Relaxed structures: R-3c Zr3O(0001) on P63mc AlN(11-20)

2 cells of Zr3O(0001) on 2 of AlN(11-20), with [1-210] along [1-100]; the film is strained by +1.7% and −4.8% in the plane and +1.5% along its normal. The learned potential PET-MAD placed the film on the substrate, for up to three pairs of terminations. DFT then relaxed up to 6 Å on each side of the interface, with the rest of the substrate held and the rest of the film rigid, and the same atoms of each slab alone.

The interface (48 Al, 48 N, 10 O and 30 Zr atoms), relaxed in r2SCAN+rVV10:
136
Lattice="0 5.3721 0 -9.9436 0 0 0 0 44.8" pbc="T T F"
N -6.837 0.896 7.121
N -1.865 0.896 7.121
N -9.321 4.478 7.122
N -4.349 4.478 7.122
Al -5.074 0.734 7.292
Al -0.103 0.734 7.292
Al -7.559 4.64 7.289
Al -2.587 4.64 7.289
N -9.352 1.79 8.642
Al -7.456 1.804 8.604
N -4.381 1.79 8.642
Al -2.484 1.804 8.604
N -6.867 3.582 8.64
Al -4.971 3.568 8.603
N -1.895 3.582 8.64
Al 0.001 3.568 8.603
N -6.881 0.905 10.197
Al -4.981 0.891 10.216
N -1.909 0.905 10.197
Al -0.009 0.891 10.216
N -9.366 4.468 10.197
Al -7.466 4.482 10.215
N -4.394 4.468 10.197
Al -2.494 4.482 10.215
N -9.361 1.79 11.75
N -4.389 1.79 11.75
N -6.876 3.582 11.749
N -1.904 3.582 11.749
Al -7.466 1.794 11.752
Al -2.494 1.794 11.752
Al -4.98 3.579 11.751
Al -0.009 3.579 11.751
N -6.878 0.895 13.298
Al -4.98 0.895 13.298
N -1.906 0.895 13.298
Al -0.008 0.895 13.298
N -9.364 4.477 13.298
Al -7.466 4.477 13.298
N -4.392 4.477 13.298
Al -2.494 4.477 13.298
N -9.364 1.791 14.849
Al -7.466 1.791 14.849
N -4.392 1.791 14.849
Al -2.494 1.791 14.849
N -6.878 3.581 14.849
Al -4.98 3.581 14.849
N -1.906 3.581 14.849
Al -0.008 3.581 14.849
N -6.878 0.895 16.4
Al -4.98 0.895 16.4
N -1.906 0.895 16.4
Al -0.008 0.895 16.4
N -9.364 4.477 16.4
Al -7.466 4.477 16.4
N -4.392 4.477 16.4
Al -2.494 4.477 16.4
N -9.364 1.791 17.951
Al -7.466 1.791 17.951
N -4.392 1.791 17.951
Al -2.494 1.791 17.951
N -6.878 3.581 17.951
Al -4.98 3.581 17.951
N -1.906 3.581 17.951
Al -0.008 3.581 17.951
N -6.873 0.898 19.501
Al -4.978 0.889 19.503
N -1.903 0.893 19.498
Al -0.005 0.903 19.5
N -9.362 4.486 19.491
Al -7.464 4.48 19.508
N -4.386 4.469 19.505
Al -2.489 4.472 19.516
N -9.355 1.817 21.039
Al -7.46 1.802 21.047
Al -2.496 1.782 21.043
Al -4.976 3.565 21.044
Al -0.006 3.599 21.036
N -4.389 1.773 21.064
N -6.869 3.592 21.071
N -1.906 3.575 21.09
N -9.333 4.553 22.537
N -6.856 0.91 22.594
Al -4.957 0.87 22.63
N -1.892 0.861 22.565
Al -0.007 0.949 22.603
N -4.388 4.44 22.607
Al -7.443 4.497 22.64
Al -2.495 4.45 22.679
Al -2.402 1.732 24.116
Al -7.532 1.791 24.123
N -9.405 1.89 24.119
Al -5.016 3.452 24.08
Al -9.896 3.73 24.072
N -4.323 1.709 24.189
N -6.902 3.614 24.228
N -1.889 3.591 24.299
Zr -5.274 0.262 25.967
Zr -0.39 2.331 26.247
Zr -1.746 5.004 26.269
Zr -8.534 5.315 26.345
Zr -3.602 2.723 26.364
Zr -6.714 2.939 26.501
O -5.216 1.649 27.617
O -0.279 4.137 27.624
Zr -6.821 0.572 28.849
Zr -3.588 0.569 28.753
Zr -8.612 3.217 28.794
Zr -0.137 0.517 29.026
Zr -1.859 3.242 28.98
Zr -5.052 3.275 29.075
O -8.452 1.53 30.212
O -3.473 4.277 30.239
Zr -6.845 2.51 31.482
Zr -0.153 2.5 31.546
Zr -5.125 5.186 31.546
Zr -1.873 5.196 31.482
Zr -3.396 2.513 31.609
Zr -8.367 5.199 31.609
O -1.811 1.557 32.86
O -6.783 4.243 32.86
Zr -0.189 0.593 34.079
Zr -5.161 3.279 34.079
Zr -6.649 0.589 34.246
Zr -3.424 0.596 34.163
Zr -8.396 3.282 34.163
Zr -1.677 3.275 34.246
O -5.054 1.557 35.435
O -0.082 4.243 35.435
Zr -3.429 2.547 36.635
Zr -8.401 5.233 36.635
Zr -6.723 2.516 36.724
Zr -1.751 5.202 36.724
Zr -9.89 2.494 36.823
Zr -4.918 5.18 36.823
O -8.282 1.607 37.756
O -3.311 4.293 37.756

The strained slab of R-3c Zr3O(0001) alone (10 O and 30 Zr atoms), relaxed in r2SCAN+rVV10:
40
Lattice="0 5.3721 0 -9.9436 0 0 0 0 25.6" pbc="T T F"
Zr -0.202 2.581 7.045
Zr -5.175 5.269 7.044
Zr -6.698 2.607 7.216
Zr -3.506 2.633 7.214
Zr -8.477 5.317 7.214
Zr -1.725 5.294 7.216
O -5.136 1.605 8.45
O -0.164 4.291 8.45
Zr -3.514 0.629 9.617
Zr -8.486 3.315 9.617
Zr -6.744 0.655 9.709
Zr -1.772 3.34 9.709
Zr -0.04 0.66 9.799
Zr -5.012 3.346 9.799
O -8.376 1.612 11.03
O -3.404 4.298 11.03
Zr -6.765 2.565 12.292
Zr -1.794 5.251 12.292
Zr -3.316 2.568 12.42
Zr -0.073 2.555 12.357
Zr -5.045 5.241 12.357
Zr -8.287 5.254 12.42
O -1.731 1.611 13.671
O -6.703 4.298 13.671
Zr -0.109 0.647 14.89
Zr -5.081 3.333 14.89
Zr -3.344 0.651 14.974
Zr -8.316 3.337 14.974
Zr -6.569 0.643 15.057
Zr -1.597 3.329 15.057
O -4.974 1.611 16.245
O -0.002 4.298 16.245
Zr -3.349 2.602 17.445
Zr -8.321 5.288 17.445
Zr -6.643 2.571 17.535
Zr -1.671 5.256 17.535
Zr -9.81 2.548 17.633
Zr -4.838 5.234 17.633
O -8.202 1.661 18.567
O -3.231 4.347 18.567

The interface (48 Al, 48 N, 10 O and 30 Zr atoms), relaxed in r2SCAN+rVV10:
136
Lattice="0 5.3721 0 -9.9436 0 0 0 0 43.2" pbc="T T F"
N -6.837 0.896 6.656
N -1.865 0.896 6.656
N -9.321 4.478 6.657
N -4.349 4.478 6.657
Al -5.074 0.734 6.827
Al -0.103 0.734 6.827
Al -7.559 4.64 6.824
Al -2.587 4.64 6.824
Al -7.456 1.804 8.139
Al -2.484 1.804 8.139
Al -4.971 3.568 8.138
Al 0.001 3.568 8.138
N -9.352 1.79 8.177
N -4.381 1.79 8.177
N -6.867 3.582 8.175
N -1.895 3.582 8.175
N -6.881 0.905 9.732
N -1.909 0.905 9.732
N -9.366 4.468 9.732
N -4.394 4.468 9.732
Al -4.981 0.891 9.751
Al -0.009 0.891 9.751
Al -7.466 4.482 9.75
Al -2.494 4.482 9.75
N -9.361 1.79 11.285
Al -7.466 1.794 11.287
N -4.389 1.79 11.285
Al -2.494 1.794 11.287
N -6.876 3.582 11.284
Al -4.98 3.579 11.286
N -1.904 3.582 11.284
Al -0.009 3.579 11.286
N -6.878 0.895 12.833
Al -4.98 0.895 12.833
N -1.906 0.895 12.833
Al -0.008 0.895 12.833
N -9.364 4.477 12.833
Al -7.466 4.477 12.833
N -4.392 4.477 12.833
Al -2.494 4.477 12.833
N -9.364 1.791 14.384
Al -7.466 1.791 14.384
N -4.392 1.791 14.384
Al -2.494 1.791 14.384
N -6.878 3.581 14.384
Al -4.98 3.581 14.384
N -1.906 3.581 14.384
Al -0.008 3.581 14.384
N -6.878 0.895 15.935
Al -4.98 0.895 15.935
N -1.906 0.895 15.935
Al -0.008 0.895 15.935
N -9.364 4.477 15.935
Al -7.466 4.477 15.935
N -4.392 4.477 15.935
Al -2.494 4.477 15.935
N -9.364 1.791 17.485
Al -7.466 1.791 17.485
N -4.392 1.791 17.485
Al -2.494 1.791 17.485
N -6.878 3.581 17.485
Al -4.98 3.581 17.485
N -1.906 3.581 17.485
Al -0.008 3.581 17.485
N -6.877 0.887 19.031
Al -4.976 0.901 19.046
Al -0.009 0.895 19.044
N -9.362 4.476 19.027
Al -7.463 4.47 19.032
N -4.387 4.483 19.026
Al -2.493 4.482 19.047
N -1.906 0.904 19.05
N -9.369 1.782 20.615
Al -7.464 1.771 20.577
N -4.387 1.802 20.606
Al -2.494 1.803 20.606
N -6.869 3.556 20.571
Al -4.97 3.592 20.566
N -1.908 3.599 20.617
Al -0.017 3.575 20.555
N -6.847 0.824 22.09
Al -7.468 4.429 22.125
N -9.347 4.481 22.08
N -4.378 4.51 22.101
Al -4.955 0.925 22.191
N -1.92 0.921 22.181
Al -0.026 0.879 22.187
Al -2.484 4.492 22.214
Al -9.935 3.503 23.505
Al -5.072 3.6 23.541
Al -7.44 1.656 23.617
N -6.923 3.489 23.649
Al -2.541 1.879 23.708
N -1.829 3.613 23.749
N -9.334 1.739 23.751
N -4.437 1.877 23.762
O -4.482 4.532 24.972
O -9.487 4.175 25.093
Zr -7.644 3.32 25.78
Zr -9.185 0.707 25.869
Zr -2.808 0.11 25.992
Zr -5.973 0.335 25.989
Zr -1.192 2.991 26.021
Zr -4.237 2.751 26.161
O -7.791 4.826 27.288
O -2.698 1.887 27.396
Zr -6.08 3.753 28.522
Zr -1.085 1.009 28.563
Zr -4.317 0.99 28.727
Zr -7.565 1.101 28.712
Zr -9.292 3.744 28.676
Zr -2.594 3.688 28.764
O -5.969 2.046 29.953
O -0.993 4.699 29.965
Zr -9.319 0.292 31.211
Zr -4.347 2.978 31.211
Zr -5.869 0.295 31.339
Zr -2.626 0.282 31.276
Zr -7.598 2.968 31.276
Zr -0.897 2.981 31.339
O -9.233 2.02 32.588
O -4.261 4.706 32.588
Zr -7.615 1.049 33.792
Zr -2.643 3.735 33.792
Zr -0.919 1.069 33.901
Zr -5.891 3.755 33.901
Zr -4.142 1.052 33.977
Zr -9.114 3.738 33.977
O -2.533 2.009 35.153
O -7.505 4.695 35.153
Zr -5.922 0.319 36.404
Zr -9.104 0.366 36.434
Zr -0.95 3.005 36.404
Zr -4.132 3.052 36.434
Zr -2.511 0.296 36.588
Zr -7.482 2.982 36.588

The strained slab of R-3c Zr3O(0001) alone (10 O and 30 Zr atoms), relaxed in r2SCAN+rVV10:
40
Lattice="0 5.3721 0 -9.9436 0 0 0 0 25.6" pbc="T T F"
O -9.401 2.062 6.998
O -4.429 4.748 6.998
Zr -2.816 0.281 7.875
Zr -7.787 2.967 7.875
Zr -9.208 0.307 8.126
Zr -5.966 0.278 8.062
Zr -4.236 2.993 8.126
Zr -0.994 2.964 8.062
O -2.668 1.982 9.338
O -7.64 4.667 9.338
Zr -1.059 1.009 10.508
Zr -6.031 3.695 10.508
Zr -4.272 1.009 10.619
Zr -9.243 3.695 10.619
Zr -7.526 1.036 10.696
Zr -2.554 3.722 10.696
O -5.914 1.989 11.926
O -0.942 4.675 11.926
Zr -2.587 0.245 13.25
Zr -9.28 0.256 13.185
Zr -7.559 2.932 13.25
Zr -4.308 2.942 13.185
Zr -5.83 0.259 13.313
Zr -0.858 2.945 13.313
O -9.194 1.984 14.562
O -4.222 4.67 14.562
Zr -7.576 1.013 15.767
Zr -2.605 3.699 15.767
Zr -0.88 1.032 15.875
Zr -5.852 3.719 15.875
Zr -4.104 1.016 15.951
Zr -9.075 3.702 15.951
O -2.494 1.973 17.128
O -7.466 4.659 17.128
Zr -9.065 0.33 18.408
Zr -5.883 0.283 18.378
Zr -4.093 3.016 18.408
Zr -0.911 2.969 18.378
Zr -2.472 0.26 18.562
Zr -7.444 2.946 18.562
